Relaxed point defects in ZnHg3Te4 (I-42m)

Each is one defect in a periodic cell, named by the atoms that it adds and removes. Nearby atoms may have rearranged, and its site needn't be the most stable one. Unless it was free, the lattice is the bulk crystal's, which may come from another functional.

One Hg vacancy (Hg47Te64Zn16, charge -2), relaxed in r2SCAN+rVV10:
127
Lattice="0 -12.8251 -12.8039 -12.8251 0 -12.8039 12.8251 0 -12.8039" pbc="T T T"
Hg -3.077 -12.66 -35.092
Hg -0.15 -9.752 -35.084
Te -1.502 -11.323 -33.262
Hg -6.336 -12.824 -32.072
Zn -3.141 -9.682 -32.062
Hg -0.001 -6.488 -32.075
Zn 3.171 -9.652 -31.899
Te 1.533 -11.29 -30.718
Te -4.695 -11.158 -30.469
Te -1.671 -8.123 -30.472
Hg 3.113 -12.676 -28.933
Hg 0.15 -9.712 -28.931
Hg -6.397 -9.644 -28.845
Hg 6.414 -9.633 -28.805
Hg 3.195 -6.416 -28.808
Te -1.488 -11.342 -27.213
Te -7.933 -11.304 -27.131
Te 4.894 -11.342 -27.146
Te -4.908 -7.92 -27.149
Te 1.48 -7.927 -27.146
Te -1.522 -4.892 -27.131
Hg -3.169 -9.657 -25.745
Hg 3.206 -9.616 -25.691
Zn -6.424 -12.814 -25.567
Hg -9.662 -9.661 -25.602
Zn -6.413 -6.413 -25.582
Zn -0.012 -6.404 -25.57
Zn 6.41 -6.411 -25.575
Hg -3.164 -3.162 -25.603
Zn -0.003 0.001 -25.525
Te -4.869 -11.279 -24.093
Te 1.528 -11.297 -24.089
Te 7.971 -11.322 -24.053
Te -1.546 -7.959 -24.094
Te -7.944 -7.946 -24.082
Te 4.878 -7.948 -24.079
Te -4.881 -4.881 -24.082
Te 1.501 -4.854 -24.052
Te -11.305 -11.312 -24.005
Te -1.517 -1.519 -24.004
Hg 3.219 -12.816 -22.426
Hg -6.431 -9.646 -22.404
Hg 0.012 -9.612 -22.423
Hg 6.429 -9.625 -22.424
Hg -3.186 -6.402 -22.408
Hg 3.203 -6.399 -22.426
Hg -6.392 -3.188 -22.402
Hg 6.398 -3.208 -22.42
Hg 0.161 -3.087 -22.284
Hg 3.079 -0.171 -22.28
Te -8.156 -11.12 -20.751
Te -11.117 -8.147 -20.752
Te -1.708 -4.678 -20.754
Te -4.672 -1.701 -20.754
Te -1.705 -11.123 -20.742
Te 4.728 -11.138 -20.729
Te -4.714 -8.115 -20.74
Te 1.686 -8.096 -20.729
Te 8.124 -8.123 -20.731
Te -8.113 -4.712 -20.737
Te 4.685 -4.69 -20.728
Te 1.484 -1.494 -20.457
Hg -6.411 -6.413 -19.251
Hg 6.407 -6.406 -19.285
Hg -0.003 -6.339 -19.269
Hg 6.335 0.001 -19.271
Zn -3.21 -9.617 -19.166
Zn 3.205 -9.618 -19.192
Zn -9.617 -3.207 -19.166
Zn 9.618 -3.206 -19.192
Zn 3.125 -3.13 -19.25
Zn -3.164 -3.165 -19.103
Te -1.525 -1.539 -17.908
Te -4.75 -11.163 -17.687
Te 1.676 -11.15 -17.678
Te -8.086 -8.088 -17.66
Te -1.665 -8.078 -17.686
Te 4.738 -8.09 -17.684
Te -11.161 -4.751 -17.688
Te -4.732 -4.734 -17.668
Te 1.67 -4.706 -17.664
Te 8.089 -4.737 -17.685
Te -8.075 -1.663 -17.687
Te 4.7 -1.671 -17.666
Hg -0.156 -3.13 -16.12
Hg -3.116 -0.166 -16.124
Hg -3.208 -12.816 -16.011
Hg -0.009 -9.617 -16.009
Hg -3.199 -6.414 -16.006
Hg 3.19 -6.405 -16.036
Hg 9.639 -6.427 -16.037
Hg -12.812 -3.213 -16.011
Hg -6.411 -3.202 -16.006
Hg 6.402 -3.188 -16.039
Hg -9.616 -0.015 -16.009
Te 1.481 -1.487 -14.408
Te -1.502 -11.323 -14.32
Te -4.9 -7.926 -14.321
Te 1.518 -7.931 -14.326
Te -7.93 -4.897 -14.323
Te -1.491 -4.902 -14.336
Te 4.905 -4.904 -14.344
Te -11.328 -1.501 -14.319
Te -4.903 -1.487 -14.339
Te 7.93 -1.52 -14.327
Hg -3.211 -3.206 -12.881
Hg 3.168 -3.166 -12.939
Hg -3.201 -9.619 -12.829
Zn 0.007 -6.424 -12.762
Hg -9.623 -3.2 -12.829
Zn -0.001 0.001 -12.813
Zn 6.419 -0.009 -12.766
Te -4.879 -4.88 -11.273
Te 1.546 -4.871 -11.29
Te -1.527 -1.529 -11.284
Te 4.872 -1.549 -11.288
Te -1.496 -7.979 -11.241
Te -7.971 -1.503 -11.243
Hg -3.198 -6.431 -9.624
Hg 3.188 -6.428 -9.603
Hg -0.009 -3.221 -9.62
Hg -3.216 -0.014 -9.621
Te -1.689 -4.729 -7.926
Te -4.73 -1.687 -7.925
Te 1.702 -1.702 -7.939
Hg 0 0 -6.466
Te -1.675 -1.676 -4.874
